Relaxed structures: I41md TaAs(101) on Pnma LaYO3(001)

5 cells of TaAs(101) on 2 of LaYO3(001), with [1-5-1] along [110]; the film is strained by −0.1% and −1.2% in the plane and +0.7% along its normal. The learned potential PET-MAD placed the film on the substrate, for up to three pairs of terminations. DFT then relaxed up to 6 Å on each side of the interface, with the rest of the substrate held and the rest of the film rigid, and the same atoms of each slab alone.

The interface (40 As, 28 La, 84 O, 40 Ta and 28 Y atoms), relaxed in r2SCAN+rVV10:
220
Lattice="6.0746 8.4871 0 -6.0746 8.4871 0 0 0 48" pbc="T T F"
O 2.263 4.059 7.332
O -3.814 8.67 7.329
O 2.26 8.67 7.329
O 2.263 12.546 7.332
O 0.551 6.366 7.74
O 0.551 14.853 7.74
La -3.135 6.367 7.855
La 2.94 6.367 7.855
La -2.817 10.608 8.035
La 3.257 10.608 8.035
Y 0.226 4.265 8.191
Y -5.851 8.466 8.191
Y 0.224 8.466 8.191
Y 0.226 12.752 8.191
O -0.42 2.121 8.332
O -0.42 10.608 8.332
O -1.766 4.893 9.228
O -1.77 7.842 9.222
O 4.305 7.842 9.222
O -1.766 13.38 9.228
O 1.014 4.527 10.148
O -5.064 8.207 10.148
O 1.011 8.207 10.148
O 1.014 13.014 10.148
O -3.353 10.609 10.274
O 2.721 10.609 10.274
La -0.327 6.364 10.91
La -0.327 14.851 10.91
Y -3.003 4.263 11.006
Y -3.004 8.466 11.006
Y 3.071 8.466 11.006
Y -3.003 12.751 11.006
La 0.363 2.122 11.185
La 0.363 10.609 11.185
O -2.684 6.366 11.79
O 3.391 6.366 11.79
O -1.178 3.657 12.164
O -1.178 9.074 12.164
O 4.896 9.074 12.164
O -1.178 12.144 12.164
O 1.859 3.657 12.845
O -4.215 9.074 12.845
O 1.859 9.074 12.845
O 1.859 12.144 12.845
O 0.364 6.365 13.208
O 0.364 14.852 13.208
La -2.735 10.609 13.878
La 3.339 10.609 13.878
Y 0 0 13.971
Y 0 4.244 13.971
Y 0 8.487 13.971
Y 0 12.731 13.971
La -3.339 6.365 14.064
La 2.735 6.365 14.064
O -0.364 2.122 14.735
O -0.364 10.609 14.735
O -1.859 4.83 15.098
O -1.859 7.901 15.098
O 4.215 7.901 15.098
O -1.859 13.317 15.098
O 1.178 4.83 15.779
O -4.896 7.901 15.779
O 1.178 7.901 15.779
O 1.178 13.317 15.779
O -3.401 10.609 16.142
O 2.674 10.609 16.142
La -0.302 6.365 16.812
La -0.302 14.852 16.812
Y -3.037 4.244 16.905
Y 3.037 4.244 16.905
Y -3.037 8.487 16.905
Y 3.037 8.487 16.905
La 0.302 2.122 16.998
La 0.302 10.609 16.998
O -2.674 6.365 17.669
O 3.401 6.365 17.669
O -1.178 3.657 18.031
O -1.178 9.074 18.031
O 4.896 9.074 18.031
O -1.178 12.144 18.031
O 1.859 3.657 18.713
O -4.215 9.074 18.713
O 1.859 9.074 18.713
O 1.859 12.144 18.713
O 0.364 6.365 19.075
O 0.364 14.852 19.075
La -2.735 10.609 19.746
La 3.339 10.609 19.746
Y 0 0 19.839
Y 0 4.244 19.839
Y 0 8.487 19.839
Y 0 12.731 19.839
La -3.339 6.365 19.932
La 2.735 6.365 19.932
O -0.364 2.122 20.603
O -0.364 10.609 20.603
O -1.859 4.83 20.965
O -1.859 7.901 20.965
O 4.215 7.901 20.965
O -1.859 13.317 20.965
O 1.234 4.862 21.624
O -4.831 7.866 21.602
O 1.234 7.947 21.627
O 1.254 13.259 21.614
O -3.412 10.605 22.041
O 2.759 10.614 22.057
La -0.293 6.4 22.605
La -0.313 14.802 22.577
Y -2.973 4.237 22.823
Y 3.031 4.257 22.849
Y -3.036 8.467 22.828
Y 3.081 8.503 22.802
La 0.368 10.681 22.785
La 0.332 2.069 22.85
O -2.556 6.352 23.616
O -1.015 12.369 23.644
O 3.419 6.394 23.665
O 5.099 8.816 23.741
O -1.079 9.055 23.725
O -0.965 3.79 23.821
O 1.785 12.133 24.598
O 1.936 3.563 24.695
O -4.277 9.032 24.655
O 1.91 9.028 24.696
O 0.671 14.732 24.753
O 0.447 6.47 24.878
Y 0.16 4.431 25.578
Y -0.138 8.57 25.554
Y -0.207 12.807 25.567
Y -0.011 16.613 25.556
La -3.226 6.057 25.911
La 2.766 6.926 25.932
La -3.113 10.442 26.089
La 2.914 10.733 26.118
O -0.805 10.705 26.42
O -1.301 14.487 26.594
O -1.775 4.181 26.668
O -1.777 7.724 26.745
O 4.316 8.897 26.735
O -2.31 12.417 27.857
As 0.688 2.379 28.021
As 0.818 5.762 28.142
As 1.165 12.612 28.081
As -5.108 7.487 28.169
As 1.025 9.068 28.156
Ta -1.295 4.126 28.621
Ta -1.204 7.491 28.617
Ta 4.872 9.1 28.641
Ta -0.963 10.91 28.609
Ta -1.123 14.19 28.579
Ta 2.394 4.038 29.418
Ta -3.792 9.202 29.546
Ta -3.752 5.806 29.608
Ta 2.3 7.397 29.592
Ta 2.309 10.839 29.588
As -1.409 2.375 30.594
As -1.4 5.776 30.627
As 4.675 7.417 30.591
As -1.404 9.193 30.562
As -1.362 12.548 30.624
As 1.848 5.697 31.445
As -4.231 10.896 31.421
As -4.216 7.499 31.478
As 1.867 9.134 31.474
As 1.862 12.556 31.475
Ta -0.035 0.674 32.001
Ta -0.052 4.06 32.031
Ta -0.02 7.462 32.01
Ta -0.015 10.842 32.014
Ta -0.012 14.256 32.024
Ta -2.808 5.773 32.833
Ta 3.27 7.433 32.819
Ta -2.797 9.186 32.811
Ta 3.272 10.849 32.827
Ta -2.797 12.542 32.834
As -0.447 2.366 33.947
As -0.447 5.761 33.947
As -0.447 9.156 33.947
As -0.447 12.551 33.947
As -0.447 15.945 33.947
As 2.834 5.761 34.772
As -3.24 7.459 34.772
As 2.834 9.156 34.772
As -3.24 10.854 34.772
As 2.835 12.551 34.772
Ta 0.96 4.066 35.311
Ta 0.96 7.461 35.311
Ta -5.114 9.159 35.311
Ta 0.96 10.856 35.311
Ta 0.96 14.251 35.311
Ta -1.835 5.761 36.161
Ta 4.239 7.458 36.161
Ta -1.835 9.156 36.161
Ta 4.239 10.853 36.161
Ta -1.835 12.551 36.161
As 0.544 2.369 37.204
As 0.544 5.763 37.204
As 0.544 9.158 37.204
As 0.544 12.553 37.204
As 0.544 15.948 37.204
As -2.261 4.063 38.16
As 3.814 5.76 38.16
As -2.261 7.458 38.16
As 3.814 9.155 38.16
As -2.261 10.852 38.16
Ta 1.865 4.066 38.692
Ta 1.865 7.461 38.692
Ta -4.21 9.158 38.692
Ta 1.865 10.855 38.692
Ta 1.865 14.25 38.692
Ta -0.661 2.366 39.36
Ta -0.661 5.761 39.36
Ta -0.661 9.155 39.36
Ta -0.661 12.55 39.36
Ta -0.661 15.945 39.36
As 1.442 2.374 40.673
As 1.442 5.769 40.673
As -4.632 7.466 40.673
As 1.442 9.163 40.673
As 1.443 12.558 40.673

The strained slab of I41md TaAs(101) alone (40 As and 40 Ta atoms), relaxed in r2SCAN+rVV10:
80
Lattice="6.0746 8.4871 0 -6.0746 8.4871 0 0 0 25.92" pbc="T T F"
As 0.976 2.36 6.662
As 0.976 5.755 6.662
As -5.099 7.452 6.662
As 0.976 9.15 6.662
As 0.976 12.544 6.662
Ta -0.825 4.057 7.428
Ta -0.825 7.452 7.428
Ta 5.25 9.149 7.428
Ta -0.825 10.847 7.428
Ta -0.825 14.242 7.428
Ta 2.394 4.057 8.057
Ta -3.68 5.755 8.057
Ta 2.394 7.452 8.057
Ta -3.68 9.15 8.057
Ta 2.394 10.847 8.057
As -1.359 2.36 9.236
As -1.359 5.755 9.236
As 4.716 7.452 9.236
As -1.359 9.15 9.236
As -1.359 12.544 9.236
As 1.944 5.755 10.002
As -4.13 7.452 10.002
As 1.944 9.15 10.002
As -4.13 10.847 10.002
As 1.944 12.544 10.002
Ta 0.058 0.663 10.594
Ta 0.058 4.057 10.594
Ta 0.058 7.452 10.594
Ta 0.058 10.847 10.594
Ta 0.058 14.242 10.594
Ta -2.737 5.755 11.417
Ta 3.338 7.452 11.417
Ta -2.737 9.15 11.417
Ta 3.338 10.847 11.417
Ta -2.737 12.545 11.417
As -0.377 2.36 12.535
As -0.377 5.754 12.535
As -0.377 9.149 12.535
As -0.377 12.544 12.535
As -0.377 15.939 12.535
As 2.904 5.755 13.36
As -3.17 7.452 13.36
As 2.904 9.149 13.36
As -3.17 10.847 13.36
As 2.904 12.544 13.36
Ta 1.03 4.06 13.899
Ta 1.03 7.455 13.899
Ta -5.044 9.152 13.899
Ta 1.03 10.85 13.899
Ta 1.03 14.245 13.899
Ta -1.765 5.755 14.748
Ta 4.309 7.452 14.748
Ta -1.765 9.149 14.748
Ta 4.309 10.847 14.748
Ta -1.765 12.544 14.748
As 0.614 2.362 15.791
As 0.614 5.757 15.791
As 0.614 9.152 15.791
As 0.614 12.547 15.791
As 0.614 15.942 15.791
As -2.191 4.056 16.748
As 3.884 5.754 16.748
As -2.191 7.451 16.748
As 3.884 9.149 16.748
As -2.191 10.846 16.748
Ta 1.935 4.059 17.28
Ta 1.935 7.454 17.28
Ta -4.14 9.152 17.28
Ta 1.935 10.849 17.28
Ta 1.935 14.244 17.28
Ta -0.591 2.359 17.948
Ta -0.591 5.754 17.948
Ta -0.591 9.149 17.948
Ta -0.591 12.544 17.948
Ta -0.591 15.939 17.948
As 1.512 2.367 19.26
As 1.512 5.762 19.26
As -4.562 7.459 19.26
As 1.512 9.157 19.26
As 1.512 12.552 19.26

The interface (40 As, 28 La, 84 O, 40 Ta and 28 Y atoms), relaxed in r2SCAN+rVV10:
220
Lattice="6.0746 8.4871 0 -6.0746 8.4871 0 0 0 46.08" pbc="T T F"
O 2.263 4.059 6.623
O -3.814 8.67 6.619
O 2.26 8.67 6.619
O 2.263 12.546 6.623
O 0.551 6.366 7.031
O 0.551 14.853 7.031
La -3.135 6.367 7.146
La 2.94 6.367 7.146
La -2.817 10.608 7.326
La 3.257 10.608 7.326
Y 0.226 4.265 7.481
Y -5.851 8.466 7.482
Y 0.224 8.466 7.482
Y 0.226 12.752 7.481
O -0.42 2.121 7.623
O -0.42 10.608 7.623
O -1.766 4.893 8.519
O -1.77 7.842 8.513
O 4.305 7.842 8.513
O -1.766 13.38 8.519
O 1.014 4.527 9.439
O -5.064 8.207 9.439
O 1.011 8.207 9.439
O 1.014 13.014 9.439
O -3.353 10.609 9.565
O 2.721 10.609 9.565
La -0.327 6.364 10.201
La -0.327 14.851 10.201
Y -3.003 4.263 10.297
Y -3.004 8.466 10.297
Y 3.071 8.466 10.297
Y -3.003 12.751 10.297
La 0.363 2.122 10.476
La 0.363 10.609 10.476
O -2.684 6.366 11.081
O 3.391 6.366 11.081
O -1.178 3.657 11.454
O -1.178 9.074 11.454
O 4.896 9.074 11.454
O -1.178 12.144 11.454
O 1.859 3.657 12.136
O -4.215 9.074 12.136
O 1.859 9.074 12.136
O 1.859 12.144 12.136
O 0.364 6.365 12.498
O 0.364 14.852 12.498
La -2.735 10.609 13.169
La 3.339 10.609 13.169
Y 0 0 13.262
Y 0 4.244 13.262
Y 0 8.487 13.262
Y 0 12.731 13.262
La -3.339 6.365 13.355
La 2.735 6.365 13.355
O -0.364 2.122 14.026
O -0.364 10.609 14.026
O -1.859 4.83 14.388
O -1.859 7.901 14.388
O 4.215 7.901 14.388
O -1.859 13.317 14.388
O 1.178 4.83 15.07
O -4.896 7.901 15.07
O 1.178 7.901 15.07
O 1.178 13.317 15.07
O -3.401 10.609 15.432
O 2.674 10.609 15.432
La -0.302 6.365 16.103
La -0.302 14.852 16.103
Y -3.037 4.244 16.196
Y 3.037 4.244 16.196
Y -3.037 8.487 16.196
Y 3.037 8.487 16.196
La 0.302 2.122 16.289
La 0.302 10.609 16.289
O -2.674 6.365 16.959
O 3.401 6.365 16.959
O -1.178 3.657 17.322
O -1.178 9.074 17.322
O 4.896 9.074 17.322
O -1.178 12.144 17.322
O 1.859 3.657 18.003
O -4.215 9.074 18.003
O 1.859 9.074 18.003
O 1.859 12.144 18.003
O 0.364 6.365 18.366
O 0.364 14.852 18.366
La -2.735 10.609 19.036
La 3.339 10.609 19.036
Y 0 0 19.13
Y 0 4.244 19.13
Y 0 8.487 19.13
Y 0 12.731 19.13
La -3.339 6.365 19.223
La 2.735 6.365 19.223
O -0.364 2.122 19.893
O -0.364 10.609 19.893
O -1.859 4.83 20.256
O -1.859 7.901 20.256
O 4.215 7.901 20.256
O -1.859 13.317 20.256
O 1.258 4.816 20.904
O -4.8 7.873 20.858
O 1.258 7.912 20.903
O 1.276 13.348 20.857
O -3.368 10.619 21.395
O 2.702 10.598 21.395
La -0.311 6.365 21.944
La -0.283 14.852 21.918
La 0.275 2.21 22.148
Y -3.047 8.508 22.064
Y 3.082 8.479 22.092
La 0.272 10.518 22.148
Y -2.991 12.738 22.092
Y 3.027 12.708 22.063
O -2.741 6.364 22.764
O 3.341 6.365 22.845
O 5.231 8.745 22.846
O -0.841 12.474 22.844
O -0.976 4.066 22.923
O -0.974 8.659 22.922
O 1.755 3.635 23.916
O 1.755 9.096 23.918
O -3.963 8.845 24.16
O 2.113 12.374 24.161
O 0.453 14.851 24.301
O 0.23 6.364 24.416
Y -0.156 4.234 24.896
La -3.315 6.362 24.889
Y -0.156 8.495 24.897
Y 5.992 8.493 24.866
Y -0.084 12.721 24.866
O -0.698 2.137 24.99
O -0.705 10.591 24.984
La 2.77 6.365 25.086
La 3.121 10.427 25.312
La -2.959 10.79 25.313
O 3.976 8.206 25.583
O -2.1 13.01 25.581
O -2.032 4.62 26.447
O -2.031 8.098 26.447
As 1.26 4.631 27.581
As 1.259 8.082 27.582
As -4.887 9.7 27.598
As 1.185 11.499 27.597
As 1.151 14.843 27.589
As -2.059 4.665 28.24
As -2.059 8.049 28.24
As 3.992 6.356 28.361
As 4.02 9.761 28.387
As -2.055 11.439 28.386
Ta -0.137 6.356 28.948
Ta -0.165 2.935 28.994
Ta -0.165 9.778 28.995
Ta -0.229 13.16 29.048
Ta -0.228 16.526 29.047
Ta -3.488 6.357 29.671
Ta -3.479 9.745 29.708
Ta 2.595 11.455 29.707
Ta 2.608 4.655 29.752
Ta 2.607 8.058 29.752
As 0.284 1.272 30.923
As 0.274 4.665 30.902
As 0.274 8.047 30.902
As 0.284 11.44 30.924
As 0.293 14.843 30.925
As -3.012 4.664 31.675
As 3.064 6.357 31.707
As -3.012 8.049 31.675
As 3.062 9.759 31.705
As -3.013 11.442 31.705
Ta -1.137 2.967 32.282
Ta -1.138 6.355 32.274
Ta 4.939 8.056 32.284
Ta -1.137 9.743 32.282
Ta -1.135 13.141 32.284
Ta 1.667 4.662 33.108
Ta -4.408 6.359 33.108
Ta 1.667 8.057 33.108
Ta -4.408 9.754 33.108
Ta 1.667 11.451 33.108
As -0.693 1.258 34.217
As -0.693 4.653 34.217
As -0.693 8.047 34.217
As -0.693 11.442 34.217
As -0.693 14.837 34.217
As 2.019 2.959 35.055
As 2.019 6.354 35.055
As -4.056 8.051 35.055
As 2.019 9.749 35.055
As 2.019 13.143 35.055
Ta -2.148 6.354 35.519
Ta 3.927 8.052 35.519
Ta -2.148 9.749 35.519
Ta 3.927 11.447 35.519
Ta -2.148 13.144 35.519
Ta 0.657 1.261 36.49
Ta 0.657 4.656 36.49
Ta 0.657 8.05 36.49
Ta 0.657 11.445 36.49
Ta 0.657 14.84 36.49
As -1.773 4.657 37.358
As 4.301 6.355 37.358
As -1.773 8.052 37.358
As 4.301 9.75 37.358
As -1.773 11.447 37.358
As 1.057 2.959 38.576
As 1.057 6.353 38.576
As -5.018 8.051 38.576
As 1.057 9.748 38.576
As 1.057 13.143 38.576
Ta 3.128 4.658 38.887
Ta -2.946 6.355 38.887
Ta 3.128 8.053 38.887
Ta -2.946 9.75 38.887
Ta 3.128 11.448 38.887
Ta -0.774 1.263 39.564
Ta -0.774 4.658 39.564
Ta -0.774 8.053 39.564
Ta -0.774 11.447 39.564
Ta -0.774 14.842 39.564

The strained slab of I41md TaAs(101) alone (40 As and 40 Ta atoms), relaxed in r2SCAN+rVV10:
80
Lattice="6.0746 8.4871 0 -6.0746 8.4871 0 0 0 25.6" pbc="T T F"
As 1.31 4.657 6.821
As 1.31 8.052 6.821
As -4.764 9.749 6.821
As 1.31 11.446 6.821
As 1.31 14.841 6.821
As -2.032 4.657 7.568
As 4.042 6.355 7.568
As -2.032 8.052 7.568
As 4.042 9.749 7.568
As -2.032 11.447 7.568
Ta -0.144 2.959 8.224
Ta -0.144 6.354 8.224
Ta -0.144 9.749 8.224
Ta -0.144 13.144 8.224
Ta -0.144 16.539 8.224
Ta 2.638 4.658 8.969
Ta -3.437 6.355 8.969
Ta 2.638 8.053 8.969
Ta -3.437 9.75 8.969
Ta 2.638 11.447 8.969
As 0.301 1.262 10.148
As 0.301 4.657 10.148
As 0.301 8.052 10.148
As 0.301 11.447 10.148
As 0.301 14.841 10.148
As -2.994 4.658 10.957
As 3.081 6.355 10.957
As -2.994 8.053 10.957
As 3.081 9.75 10.957
As -2.994 11.448 10.957
Ta -1.118 2.958 11.54
Ta -1.118 6.353 11.54
Ta 4.957 8.051 11.54
Ta -1.118 9.748 11.54
Ta -1.118 13.143 11.54
Ta 1.683 4.66 12.363
Ta -4.392 6.358 12.363
Ta 1.683 8.055 12.363
Ta -4.392 9.753 12.363
Ta 1.683 11.45 12.363
As -0.676 1.256 13.472
As -0.676 4.651 13.472
As -0.676 8.046 13.472
As -0.676 11.441 13.472
As -0.676 14.836 13.472
As 2.035 2.957 14.311
As 2.035 6.352 14.311
As -4.04 8.05 14.311
As 2.035 9.747 14.311
As 2.035 13.142 14.311
Ta -2.132 6.353 14.774
Ta 3.943 8.05 14.774
Ta -2.132 9.748 14.774
Ta 3.943 11.445 14.774
Ta -2.132 13.143 14.774
Ta 0.673 1.259 15.746
Ta 0.673 4.654 15.746
Ta 0.673 8.049 15.746
Ta 0.673 11.444 15.746
Ta 0.673 14.839 15.746
As -1.757 4.656 16.614
As 4.318 6.354 16.614
As -1.757 8.051 16.614
As 4.318 9.748 16.614
As -1.757 11.446 16.614
As 1.073 2.957 17.832
As 1.073 6.352 17.832
As -5.001 8.049 17.832
As 1.074 9.747 17.832
As 1.073 13.142 17.832
Ta 3.145 4.657 18.143
Ta -2.93 6.354 18.143
Ta 3.145 8.051 18.143
Ta -2.93 9.749 18.143
Ta 3.145 11.446 18.143
Ta -0.757 1.261 18.82
Ta -0.757 4.656 18.82
Ta -0.757 8.051 18.82
Ta -0.757 11.446 18.82
Ta -0.757 14.841 18.82
